Relaxed structures: R-3m PtCoO2(01-12) on P63/mmc Hf(0001)

2 cells of PtCoO2(01-12) on 4 of Hf(0001), with [2-1-10] along [1-100]; the film is strained by +3.4% and −2.1% in the plane and −0.4% along its normal. The learned potential PET-MAD placed the film on the substrate, for up to three pairs of terminations. DFT then relaxed up to 6 Å on each side of the interface, with the rest of the substrate held and the rest of the film rigid, and the same atoms of each slab alone.

The strained slab of R-3m PtCoO2(01-12) alone (10 Co, 20 O and 10 Pt atoms), relaxed in r2SCAN+rVV10:
40
Lattice="0 5.5126 0 -6.3655 0 0 0 0 24" pbc="T T F"
O -3.899 2.311 6.881
O -3.899 5.067 6.881
Co -5.018 0.933 7.366
Pt -1.98 2.312 7.39
Co -5.018 3.689 7.366
Pt -1.98 5.068 7.39
O -6.318 2.311 7.792
O -6.318 5.067 7.792
O -4.668 0.933 9.183
O -4.668 3.689 9.183
Co -5.885 2.311 9.644
Co -5.885 5.067 9.644
Pt -2.701 0.933 9.689
Pt -2.701 3.69 9.689
O -0.732 0.933 10.164
O -0.732 3.689 10.164
O -5.417 2.311 11.497
O -5.417 5.067 11.497
Co -0.262 0.933 12
Pt -3.445 2.311 11.998
Co -0.262 3.689 12
Pt -3.445 5.068 11.998
O -1.461 2.31 12.505
O -1.461 5.067 12.505
O -6.148 0.931 13.822
O -6.148 3.688 13.822
Pt -4.169 0.931 14.286
Co -0.979 2.309 14.342
Pt -4.169 3.688 14.286
Co -0.979 5.065 14.342
O -2.182 0.93 14.814
O -2.182 3.687 14.814
O -0.532 2.309 16.213
O -0.532 5.065 16.213
Co -1.837 0.93 16.621
Pt -4.88 2.311 16.584
Co -1.837 3.686 16.621
Pt -4.88 5.067 16.584
O -2.966 2.308 17.096
O -2.966 5.064 17.096
